Relaxed structures from a DFT study of SiH3 adsorbed on Ir(111) precovered with 1.9 acac per nm²

They can include metastable forms and reference structures, such as a clean host or a free molecule. Learned potentials proposed many of the starting structures, and made any amorphous part.

A slab (C15H24Ir150O6Si), relaxed in rev-vdW-DF2 with the first 100 atoms held:
196
Lattice="13.643 0 0 -6.8215 11.8152 0 0 0 30" pbc="T T F"
Ir 1.364 0.788 6
Ir 4.093 0.788 6
Ir 6.821 0.788 6
Ir 9.55 0.788 6
Ir 12.279 0.788 6
Ir 0 3.151 6
Ir 2.729 3.151 6
Ir 5.457 3.151 6
Ir 8.186 3.151 6
Ir 10.914 3.151 6
Ir -1.364 5.514 6
Ir 1.364 5.514 6
Ir 4.093 5.514 6
Ir 6.822 5.514 6
Ir 9.55 5.514 6
Ir -2.729 7.877 6
Ir 0 7.877 6
Ir 2.729 7.877 6
Ir 5.457 7.877 6
Ir 8.186 7.877 6
Ir -4.093 10.24 6
Ir -1.364 10.24 6
Ir 1.364 10.24 6
Ir 4.093 10.24 6
Ir 6.822 10.24 6
Ir 0 0 8.228
Ir 2.729 0 8.228
Ir 5.457 0 8.228
Ir 8.186 0 8.228
Ir 10.914 0 8.228
Ir -1.364 2.363 8.228
Ir 1.364 2.363 8.228
Ir 4.093 2.363 8.228
Ir 6.822 2.363 8.228
Ir 9.55 2.363 8.228
Ir -2.729 4.726 8.228
Ir 0 4.726 8.228
Ir 2.729 4.726 8.228
Ir 5.457 4.726 8.228
Ir 8.186 4.726 8.228
Ir -4.093 7.089 8.228
Ir -1.364 7.089 8.228
Ir 1.364 7.089 8.228
Ir 4.093 7.089 8.228
Ir 6.821 7.089 8.228
Ir -5.457 9.452 8.228
Ir -2.729 9.452 8.228
Ir 0 9.452 8.228
Ir 2.729 9.452 8.228
Ir 5.457 9.452 8.228
Ir 0 1.575 10.456
Ir 2.729 1.575 10.456
Ir 5.457 1.575 10.456
Ir 8.186 1.575 10.456
Ir 10.914 1.575 10.456
Ir -1.364 3.938 10.456
Ir 1.364 3.938 10.456
Ir 4.093 3.938 10.456
Ir 6.822 3.938 10.456
Ir 9.55 3.938 10.456
Ir -2.729 6.301 10.456
Ir 0 6.301 10.456
Ir 2.729 6.301 10.456
Ir 5.457 6.301 10.456
Ir 8.186 6.301 10.456
Ir -4.093 8.665 10.456
Ir -1.364 8.665 10.456
Ir 1.364 8.665 10.456
Ir 4.093 8.665 10.456
Ir 6.821 8.665 10.456
Ir -5.457 11.027 10.456
Ir -2.729 11.027 10.456
Ir 0 11.027 10.456
Ir 2.729 11.027 10.456
Ir 5.457 11.027 10.456
Ir 1.364 0.788 12.684
Ir 4.093 0.788 12.684
Ir 6.821 0.788 12.684
Ir 9.55 0.788 12.684
Ir 12.279 0.788 12.684
Ir 0 3.151 12.684
Ir 2.729 3.151 12.684
Ir 5.457 3.151 12.684
Ir 8.186 3.151 12.684
Ir 10.914 3.151 12.684
Ir -1.364 5.514 12.684
Ir 1.364 5.514 12.684
Ir 4.093 5.514 12.684
Ir 6.822 5.514 12.684
Ir 9.55 5.514 12.684
Ir -2.729 7.877 12.684
Ir 0 7.877 12.684
Ir 2.729 7.877 12.684
Ir 5.457 7.877 12.684
Ir 8.186 7.877 12.684
Ir -4.093 10.24 12.684
Ir -1.364 10.24 12.684
Ir 1.364 10.24 12.684
Ir 4.093 10.24 12.684
Ir 6.822 10.24 12.684
Ir 6.807 2.349 14.905
Ir -1.358 2.367 14.882
Ir 1.38 2.373 14.895
Ir 9.552 2.357 14.869
Ir -2.729 4.732 14.902
Ir 0.003 4.739 14.915
Ir 2.722 4.729 14.906
Ir 5.444 4.719 14.916
Ir 8.195 4.73 14.88
Ir -4.076 7.102 14.925
Ir 1.358 7.08 14.921
Ir 4.087 7.086 14.891
Ir 6.826 7.104 14.893
Ir -2.735 9.443 14.946
Ir -0.017 9.449 14.921
Ir 2.728 9.449 14.887
Ir -5.456 9.467 14.91
Ir 5.47 9.464 14.914
Ir -6.814 11.813 14.909
Ir -4.086 11.813 14.928
Ir -1.373 11.805 14.905
Ir 1.353 11.809 14.894
Ir 4.107 11.809 14.919
Ir 4.105 2.371 14.955
Ir -1.356 7.091 14.956
Ir 8.155 6.283 17.047
Ir -0.002 1.606 17.06
Ir 2.715 1.585 17.069
Ir 5.494 1.602 17.121
Ir 8.227 1.589 17.053
Ir 10.915 1.585 17.056
Ir -1.358 3.894 17.066
Ir 6.847 3.949 17.056
Ir 4.136 3.965 17.125
Ir 0.024 6.31 17.126
Ir 5.488 6.332 17.054
Ir -4.116 8.649 17.106
Ir -1.331 8.68 17.126
Ir 1.41 8.689 17.077
Ir 4.092 8.659 17.075
Ir 2.715 11.026 17.067
Ir 5.416 11.024 17.133
Ir 1.348 3.93 17.169
Ir 9.528 3.898 17.151
Ir -2.732 6.308 17.219
Ir 2.763 6.309 17.184
Ir 6.84 8.666 17.188
Ir -2.729 11.034 17.152
Ir -5.476 11.081 17.151
Ir 0.024 11.059 17.19
H -2.563 6.619 18.816
O 5.911 1.217 19.061
O 4.026 4.533 19.062
Si 10.149 4.986 19.109
C 2.943 5.38 19.131
O -4.631 8.54 19.069
C 7.723 9.04 19.131
C -0.704 11.677 19.134
C 1.664 4.473 19.203
O -0.045 6.143 19.237
O -1.488 8.699 19.224
C -5.788 10.591 19.204
C -2.126 10.999 19.195
O 5.546 11.238 19.238
H 1.929 3.58 19.791
C 0.549 5.191 19.811
C -2.016 9.678 19.815
H -4.883 10.839 19.779
C 6.696 11.278 19.761
H -2.772 11.666 19.791
H -2.446 4.395 20.007
H 9.143 5.604 20.036
H 8.047 0.065 20.062
H 4.061 6.962 20.062
H 6.921 7.285 20.099
C 3.134 6.401 20.242
C 0.283 11.345 20.244
H 2.299 7.114 20.29
C 6.94 8.373 20.252
H 5.906 8.745 20.293
H 0.498 10.268 20.29
H 0.776 1.021 20.885
C 0.015 0.236 21.038
H -0.273 3.836 21.225
C 0.132 4.862 21.212
H 3.23 5.877 21.212
H 7.436 8.578 21.221
H -3.533 9.35 21.241
C -2.437 9.46 21.235
H -0.126 11.682 21.214
H 12.704 0.694 21.324
H -0.637 5.558 21.567
H -1.993 8.537 21.628
H -6.437 11.399 21.845
H 1.006 4.874 21.881
H -2.173 10.321 21.866

A slab (C15H24Ir150O6Si), relaxed in rev-vdW-DF2 with the first 100 atoms held:
196
Lattice="13.643 0 0 -6.8215 11.8152 0 0 0 30" pbc="T T F"
Ir 1.364 0.788 6
Ir 4.093 0.788 6
Ir 6.821 0.788 6
Ir 9.55 0.788 6
Ir 12.279 0.788 6
Ir 0 3.151 6
Ir 2.729 3.151 6
Ir 5.457 3.151 6
Ir 8.186 3.151 6
Ir 10.914 3.151 6
Ir -1.364 5.514 6
Ir 1.364 5.514 6
Ir 4.093 5.514 6
Ir 6.822 5.514 6
Ir 9.55 5.514 6
Ir -2.729 7.877 6
Ir 0 7.877 6
Ir 2.729 7.877 6
Ir 5.457 7.877 6
Ir 8.186 7.877 6
Ir -4.093 10.24 6
Ir -1.364 10.24 6
Ir 1.364 10.24 6
Ir 4.093 10.24 6
Ir 6.822 10.24 6
Ir 0 0 8.228
Ir 2.729 0 8.228
Ir 5.457 0 8.228
Ir 8.186 0 8.228
Ir 10.914 0 8.228
Ir -1.364 2.363 8.228
Ir 1.364 2.363 8.228
Ir 4.093 2.363 8.228
Ir 6.822 2.363 8.228
Ir 9.55 2.363 8.228
Ir -2.729 4.726 8.228
Ir 0 4.726 8.228
Ir 2.729 4.726 8.228
Ir 5.457 4.726 8.228
Ir 8.186 4.726 8.228
Ir -4.093 7.089 8.228
Ir -1.364 7.089 8.228
Ir 1.364 7.089 8.228
Ir 4.093 7.089 8.228
Ir 6.821 7.089 8.228
Ir -5.457 9.452 8.228
Ir -2.729 9.452 8.228
Ir 0 9.452 8.228
Ir 2.729 9.452 8.228
Ir 5.457 9.452 8.228
Ir 0 1.575 10.456
Ir 2.729 1.575 10.456
Ir 5.457 1.575 10.456
Ir 8.186 1.575 10.456
Ir 10.914 1.575 10.456
Ir -1.364 3.938 10.456
Ir 1.364 3.938 10.456
Ir 4.093 3.938 10.456
Ir 6.822 3.938 10.456
Ir 9.55 3.938 10.456
Ir -2.729 6.301 10.456
Ir 0 6.301 10.456
Ir 2.729 6.301 10.456
Ir 5.457 6.301 10.456
Ir 8.186 6.301 10.456
Ir -4.093 8.665 10.456
Ir -1.364 8.665 10.456
Ir 1.364 8.665 10.456
Ir 4.093 8.665 10.456
Ir 6.821 8.665 10.456
Ir -5.457 11.027 10.456
Ir -2.729 11.027 10.456
Ir 0 11.027 10.456
Ir 2.729 11.027 10.456
Ir 5.457 11.027 10.456
Ir 1.364 0.788 12.684
Ir 4.093 0.788 12.684
Ir 6.821 0.788 12.684
Ir 9.55 0.788 12.684
Ir 12.279 0.788 12.684
Ir 0 3.151 12.684
Ir 2.729 3.151 12.684
Ir 5.457 3.151 12.684
Ir 8.186 3.151 12.684
Ir 10.914 3.151 12.684
Ir -1.364 5.514 12.684
Ir 1.364 5.514 12.684
Ir 4.093 5.514 12.684
Ir 6.822 5.514 12.684
Ir 9.55 5.514 12.684
Ir -2.729 7.877 12.684
Ir 0 7.877 12.684
Ir 2.729 7.877 12.684
Ir 5.457 7.877 12.684
Ir 8.186 7.877 12.684
Ir -4.093 10.24 12.684
Ir -1.364 10.24 12.684
Ir 1.364 10.24 12.684
Ir 4.093 10.24 12.684
Ir 6.822 10.24 12.684
Ir 6.807 2.349 14.905
Ir -1.358 2.367 14.882
Ir 1.38 2.373 14.895
Ir 9.552 2.357 14.869
Ir -2.729 4.732 14.902
Ir 0.003 4.739 14.915
Ir 2.722 4.729 14.906
Ir 5.444 4.718 14.916
Ir 8.195 4.73 14.88
Ir -4.076 7.102 14.925
Ir 1.358 7.08 14.921
Ir 4.087 7.086 14.891
Ir 6.826 7.104 14.893
Ir -2.735 9.443 14.946
Ir -0.017 9.449 14.921
Ir 2.728 9.449 14.887
Ir -5.456 9.467 14.91
Ir 5.47 9.464 14.914
Ir -6.814 11.813 14.909
Ir -4.086 11.813 14.928
Ir -1.373 11.805 14.905
Ir 1.353 11.808 14.894
Ir 4.107 11.809 14.919
Ir 4.105 2.371 14.955
Ir -1.356 7.091 14.956
Ir 8.155 6.283 17.047
Ir -0.002 1.605 17.06
Ir 2.715 1.584 17.069
Ir 5.494 1.602 17.121
Ir 8.227 1.589 17.053
Ir 10.915 1.585 17.056
Ir -1.358 3.894 17.066
Ir 6.847 3.949 17.056
Ir 4.136 3.965 17.125
Ir 0.024 6.31 17.126
Ir 5.488 6.332 17.054
Ir -4.116 8.649 17.106
Ir -1.331 8.68 17.125
Ir 1.411 8.689 17.077
Ir 4.092 8.659 17.075
Ir 2.715 11.026 17.067
Ir 5.416 11.024 17.134
Ir 1.349 3.93 17.168
Ir 9.528 3.898 17.15
Ir -2.732 6.308 17.22
Ir 2.763 6.309 17.184
Ir 6.84 8.665 17.187
Ir -2.728 11.034 17.152
Ir -5.476 11.081 17.151
Ir 0.024 11.059 17.19
H -2.562 6.619 18.816
O 5.91 1.218 19.061
O 4.026 4.533 19.062
Si 10.147 4.987 19.109
C 2.942 5.38 19.131
O -4.632 8.538 19.069
C 7.723 9.039 19.131
C -0.704 11.677 19.134
C 1.664 4.472 19.202
O -0.046 6.141 19.237
O -1.485 8.699 19.223
C -5.789 10.59 19.204
C -2.126 10.998 19.195
O 5.546 11.236 19.238
H 1.93 3.578 19.79
C 0.549 5.189 19.811
C -2.013 9.678 19.815
H -4.884 10.836 19.78
C 6.695 11.274 19.763
H -2.772 11.665 19.79
H -2.448 4.396 20.008
H 9.141 5.605 20.035
H 8.045 0.068 20.065
H 4.06 6.962 20.064
H 6.92 7.283 20.097
C 3.133 6.4 20.243
C 0.282 11.346 20.244
H 2.297 7.112 20.29
C 6.939 8.371 20.251
H 5.905 8.742 20.292
H 0.498 10.269 20.29
H 0.774 1.01 20.898
C 0.013 0.224 21.044
H -0.275 3.83 21.22
C 0.129 4.856 21.209
H 3.228 5.876 21.212
H 7.435 8.576 21.221
H -3.522 9.285 21.231
C -2.432 9.457 21.235
H -0.129 11.681 21.215
H 12.701 0.68 21.332
H -0.641 5.55 21.565
H -1.944 8.563 21.643
H -6.44 11.382 21.848
H 1.002 4.867 21.88
H -2.223 10.338 21.858

A slab (C15H24Ir150O6Si), relaxed in rev-vdW-DF2 with the first 100 atoms held:
196
Lattice="13.643 0 0 -6.8215 11.8152 0 0 0 30" pbc="T T F"
Ir 1.364 0.788 6
Ir 4.093 0.788 6
Ir 6.821 0.788 6
Ir 9.55 0.788 6
Ir 12.279 0.788 6
Ir 0 3.151 6
Ir 2.729 3.151 6
Ir 5.457 3.151 6
Ir 8.186 3.151 6
Ir 10.914 3.151 6
Ir -1.364 5.514 6
Ir 1.364 5.514 6
Ir 4.093 5.514 6
Ir 6.822 5.514 6
Ir 9.55 5.514 6
Ir -2.729 7.877 6
Ir 0 7.877 6
Ir 2.729 7.877 6
Ir 5.457 7.877 6
Ir 8.186 7.877 6
Ir -4.093 10.24 6
Ir -1.364 10.24 6
Ir 1.364 10.24 6
Ir 4.093 10.24 6
Ir 6.822 10.24 6
Ir 0 0 8.228
Ir 2.729 0 8.228
Ir 5.457 0 8.228
Ir 8.186 0 8.228
Ir 10.914 0 8.228
Ir -1.364 2.363 8.228
Ir 1.364 2.363 8.228
Ir 4.093 2.363 8.228
Ir 6.822 2.363 8.228
Ir 9.55 2.363 8.228
Ir -2.729 4.726 8.228
Ir 0 4.726 8.228
Ir 2.729 4.726 8.228
Ir 5.457 4.726 8.228
Ir 8.186 4.726 8.228
Ir -4.093 7.089 8.228
Ir -1.364 7.089 8.228
Ir 1.364 7.089 8.228
Ir 4.093 7.089 8.228
Ir 6.821 7.089 8.228
Ir -5.457 9.452 8.228
Ir -2.729 9.452 8.228
Ir 0 9.452 8.228
Ir 2.729 9.452 8.228
Ir 5.457 9.452 8.228
Ir 0 1.575 10.456
Ir 2.729 1.575 10.456
Ir 5.457 1.575 10.456
Ir 8.186 1.575 10.456
Ir 10.914 1.575 10.456
Ir -1.364 3.938 10.456
Ir 1.364 3.938 10.456
Ir 4.093 3.938 10.456
Ir 6.822 3.938 10.456
Ir 9.55 3.938 10.456
Ir -2.729 6.301 10.456
Ir 0 6.301 10.456
Ir 2.729 6.301 10.456
Ir 5.457 6.301 10.456
Ir 8.186 6.301 10.456
Ir -4.093 8.665 10.456
Ir -1.364 8.665 10.456
Ir 1.364 8.665 10.456
Ir 4.093 8.665 10.456
Ir 6.821 8.665 10.456
Ir -5.457 11.027 10.456
Ir -2.729 11.027 10.456
Ir 0 11.027 10.456
Ir 2.729 11.027 10.456
Ir 5.457 11.027 10.456
Ir 1.364 0.788 12.684
Ir 4.093 0.788 12.684
Ir 6.821 0.788 12.684
Ir 9.55 0.788 12.684
Ir 12.279 0.788 12.684
Ir 0 3.151 12.684
Ir 2.729 3.151 12.684
Ir 5.457 3.151 12.684
Ir 8.186 3.151 12.684
Ir 10.914 3.151 12.684
Ir -1.364 5.514 12.684
Ir 1.364 5.514 12.684
Ir 4.093 5.514 12.684
Ir 6.822 5.514 12.684
Ir 9.55 5.514 12.684
Ir -2.729 7.877 12.684
Ir 0 7.877 12.684
Ir 2.729 7.877 12.684
Ir 5.457 7.877 12.684
Ir 8.186 7.877 12.684
Ir -4.093 10.24 12.684
Ir -1.364 10.24 12.684
Ir 1.364 10.24 12.684
Ir 4.093 10.24 12.684
Ir 6.822 10.24 12.684
Ir 2.724 0.01 14.92
Ir 5.451 0.007 14.89
Ir 8.185 0.002 14.879
Ir 1.39 2.349 14.906
Ir -1.364 2.364 14.885
Ir 4.101 2.371 14.908
Ir 6.814 2.375 14.914
Ir 9.549 2.357 14.876
Ir 0.001 4.741 14.912
Ir 2.742 4.727 14.906
Ir 5.463 4.722 14.917
Ir 8.183 4.718 14.922
Ir 10.909 4.728 14.903
Ir -4.079 7.094 14.923
Ir -1.355 7.086 14.941
Ir 1.364 7.095 14.923
Ir 4.097 7.093 14.869
Ir 6.831 7.096 14.896
Ir -2.736 9.431 14.94
Ir 0 9.444 14.925
Ir 2.721 9.447 14.911
Ir -5.46 9.459 14.908
Ir 5.467 9.464 14.913
Ir 4.106 11.806 14.923
Ir 6.821 11.806 14.901
Ir -0.015 1.607 17.047
Ir 8.163 6.291 17.049
Ir -2.718 11.02 17.043
Ir 2.707 1.563 17.133
Ir 8.192 1.562 17.071
Ir 10.902 1.574 17.064
Ir -1.339 3.896 17.078
Ir 1.367 3.932 17.053
Ir 6.834 3.926 17.128
Ir 9.548 3.891 17.14
Ir 0.012 6.261 17.119
Ir 2.77 6.3 17.065
Ir 5.45 6.338 17.068
Ir -4.106 8.646 17.121
Ir 4.1 8.649 17.071
Ir -1.354 8.686 17.128
Ir -5.476 11.044 17.124
Ir 2.706 11.04 17.071
Ir 5.421 11.021 17.131
Ir 0.011 11.074 17.059
Ir 5.432 1.554 17.186
Ir 4.099 3.976 17.176
Ir -2.724 6.314 17.243
Ir 1.384 8.683 17.192
Ir 6.821 8.652 17.183
H -2.547 6.679 18.818
O 3.275 1.369 19.076
C 4.558 1.879 19.129
Si 10.304 4.904 19.105
O -4.677 8.466 19.061
C 7.711 9.034 19.134
C 4.43 3.44 19.21
O 6.734 4.096 19.228
C -5.735 10.564 19.19
O 5.615 11.267 19.243
O 0.323 6.303 19.268
C 1.16 8.57 19.329
O -1.233 8.919 19.256
C 1.244 7.11 19.596
H -4.796 10.8 19.713
C 6.801 11.364 19.689
H 3.53 3.659 19.808
C 5.614 4.053 19.807
C -0.138 9.076 19.84
H 1.992 9.089 19.825
H -2.208 4.351 19.929
H 5.327 0.115 20.059
H 9.311 5.443 20.095
H 6.851 7.318 20.108
C 5.342 1.198 20.238
H 6.387 1.538 20.268
H 3.292 7.141 20.263
C 6.9 8.406 20.257
H 5.879 8.813 20.284
H 2.478 5.531 20.356
H 1.098 1.147 20.522
C 2.352 6.613 20.482
C 0.229 0.525 20.798
H -0.652 1.153 20.973
H 0.454 10.661 21.132
H 4.859 1.397 21.215
C 5.556 4.622 21.193
H 4.973 5.558 21.161
H 7.4 8.607 21.224
C -0.144 9.736 21.187
H 2.079 6.821 21.534
H -1.167 9.974 21.499
H 6.565 4.846 21.561
H -6.319 11.799 21.719
H 5.032 3.938 21.876
H 0.341 9.086 21.932

A slab (C15H24Ir150O6Si), relaxed in rev-vdW-DF2 with the first 100 atoms held:
196
Lattice="13.643 0 0 -6.8215 11.8152 0 0 0 30" pbc="T T F"
Ir 1.364 0.788 6
Ir 4.093 0.788 6
Ir 6.821 0.788 6
Ir 9.55 0.788 6
Ir 12.279 0.788 6
Ir 0 3.151 6
Ir 2.729 3.151 6
Ir 5.457 3.151 6
Ir 8.186 3.151 6
Ir 10.914 3.151 6
Ir -1.364 5.514 6
Ir 1.364 5.514 6
Ir 4.093 5.514 6
Ir 6.822 5.514 6
Ir 9.55 5.514 6
Ir -2.729 7.877 6
Ir 0 7.877 6
Ir 2.729 7.877 6
Ir 5.457 7.877 6
Ir 8.186 7.877 6
Ir -4.093 10.24 6
Ir -1.364 10.24 6
Ir 1.364 10.24 6
Ir 4.093 10.24 6
Ir 6.822 10.24 6
Ir 0 0 8.228
Ir 2.729 0 8.228
Ir 5.457 0 8.228
Ir 8.186 0 8.228
Ir 10.914 0 8.228
Ir -1.364 2.363 8.228
Ir 1.364 2.363 8.228
Ir 4.093 2.363 8.228
Ir 6.822 2.363 8.228
Ir 9.55 2.363 8.228
Ir -2.729 4.726 8.228
Ir 0 4.726 8.228
Ir 2.729 4.726 8.228
Ir 5.457 4.726 8.228
Ir 8.186 4.726 8.228
Ir -4.093 7.089 8.228
Ir -1.364 7.089 8.228
Ir 1.364 7.089 8.228
Ir 4.093 7.089 8.228
Ir 6.821 7.089 8.228
Ir -5.457 9.452 8.228
Ir -2.729 9.452 8.228
Ir 0 9.452 8.228
Ir 2.729 9.452 8.228
Ir 5.457 9.452 8.228
Ir 0 1.575 10.456
Ir 2.729 1.575 10.456
Ir 5.457 1.575 10.456
Ir 8.186 1.575 10.456
Ir 10.914 1.575 10.456
Ir -1.364 3.938 10.456
Ir 1.364 3.938 10.456
Ir 4.093 3.938 10.456
Ir 6.822 3.938 10.456
Ir 9.55 3.938 10.456
Ir -2.729 6.301 10.456
Ir 0 6.301 10.456
Ir 2.729 6.301 10.456
Ir 5.457 6.301 10.456
Ir 8.186 6.301 10.456
Ir -4.093 8.665 10.456
Ir -1.364 8.665 10.456
Ir 1.364 8.665 10.456
Ir 4.093 8.665 10.456
Ir 6.821 8.665 10.456
Ir -5.457 11.027 10.456
Ir -2.729 11.027 10.456
Ir 0 11.027 10.456
Ir 2.729 11.027 10.456
Ir 5.457 11.027 10.456
Ir 1.364 0.788 12.684
Ir 4.093 0.788 12.684
Ir 6.821 0.788 12.684
Ir 9.55 0.788 12.684
Ir 12.279 0.788 12.684
Ir 0 3.151 12.684
Ir 2.729 3.151 12.684
Ir 5.457 3.151 12.684
Ir 8.186 3.151 12.684
Ir 10.914 3.151 12.684
Ir -1.364 5.514 12.684
Ir 1.364 5.514 12.684
Ir 4.093 5.514 12.684
Ir 6.822 5.514 12.684
Ir 9.55 5.514 12.684
Ir -2.729 7.877 12.684
Ir 0 7.877 12.684
Ir 2.729 7.877 12.684
Ir 5.457 7.877 12.684
Ir 8.186 7.877 12.684
Ir -4.093 10.24 12.684
Ir -1.364 10.24 12.684
Ir 1.364 10.24 12.684
Ir 4.093 10.24 12.684
Ir 6.822 10.24 12.684
Ir 2.738 0.007 14.942
Ir 5.462 -0.001 14.916
Ir 1.368 2.361 14.896
Ir 4.082 2.358 14.915
Ir 6.84 2.353 14.901
Ir 12.255 2.351 14.905
Ir -2.719 4.726 14.881
Ir 0.004 4.718 14.901
Ir 2.725 4.718 14.899
Ir 5.45 4.717 14.892
Ir 8.193 4.715 14.896
Ir -4.084 7.086 14.882
Ir -1.357 7.099 14.892
Ir 1.377 7.096 14.937
Ir 4.077 7.088 14.931
Ir 6.822 7.085 14.894
Ir 5.438 9.449 14.907
Ir -5.454 9.453 14.88
Ir -2.716 9.466 14.909
Ir -0.002 9.464 14.908
Ir 4.073 11.808 14.911
Ir 6.81 11.807 14.886
Ir 9.551 2.354 14.96
Ir 2.715 9.448 14.951
Ir 1.367 11.812 14.953
Ir 0.004 1.577 17.033
Ir 2.737 1.568 17.132
Ir 5.456 1.614 17.06
Ir 10.965 1.59 17.132
Ir 1.335 3.922 17.145
Ir -1.373 3.955 17.064
Ir 6.793 3.963 17.07
Ir -2.733 6.302 17.075
Ir -0.026 6.266 17.051
Ir 2.75 6.299 17.105
Ir 5.513 6.301 17.053
Ir 8.196 6.326 17.076
Ir -4.097 8.646 17.066
Ir 1.346 8.629 17.106
Ir 4.134 8.65 17.118
Ir 6.852 8.667 17.069
Ir -5.484 11.001 17.057
Ir -2.764 10.997 17.125
Ir -0.037 11.04 17.144
Ir 4.096 3.952 17.185
Ir 9.563 4.007 17.155
Ir -1.357 8.634 17.184
Ir 2.742 11.007 17.151
Ir 5.477 11.041 17.166
Ir 8.141 1.568 17.296
H 7.954 1.184 18.854
O 3.166 5.919 19.042
O 11.446 1.154 19.072
Si 8.7 3.068 19.108
C 3.34 4.556 19.124
O 0.823 8.479 19.059
C -0.465 8.978 19.126
C 4.79 11.604 19.123
O 2.446 1.593 19.233
C 1.914 3.928 19.191
O 3.952 8.641 19.194
C -0.338 10.533 19.198
C 3.36 10.954 19.2
O -2.646 11.161 19.22
C 1.883 2.591 19.769
H 1.267 4.618 19.754
C 3.431 9.618 19.794
H 0.564 10.779 19.779
C -1.508 11.19 19.767
H 2.731 11.623 19.811
H 7.532 3.66 19.856
H 6.755 11.694 19.996
H 5.249 4.726 20.11
H -1.248 7.216 20.087
H 9.608 2.539 20.179
C -1.243 8.303 20.246
C 5.786 11.222 20.207
H 4.49 3.12 20.287
C 4.295 4.201 20.253
H -2.283 8.655 20.285
H 5.94 10.135 20.254
H 0.089 2.47 20.882
H 6.116 0.942 20.953
C 5.42 0.094 21.077
C 1.174 2.363 21.067
H 3.859 4.525 21.217
H -0.75 8.512 21.215
C 2.994 9.383 21.207
H 5.422 11.585 21.188
H 1.93 9.648 21.3
H 4.441 0.471 21.394
H 1.371 1.356 21.453
H 3.132 8.33 21.477
H 1.454 3.129 21.805
H -0.971 11.252 21.848
H 3.56 10.037 21.89
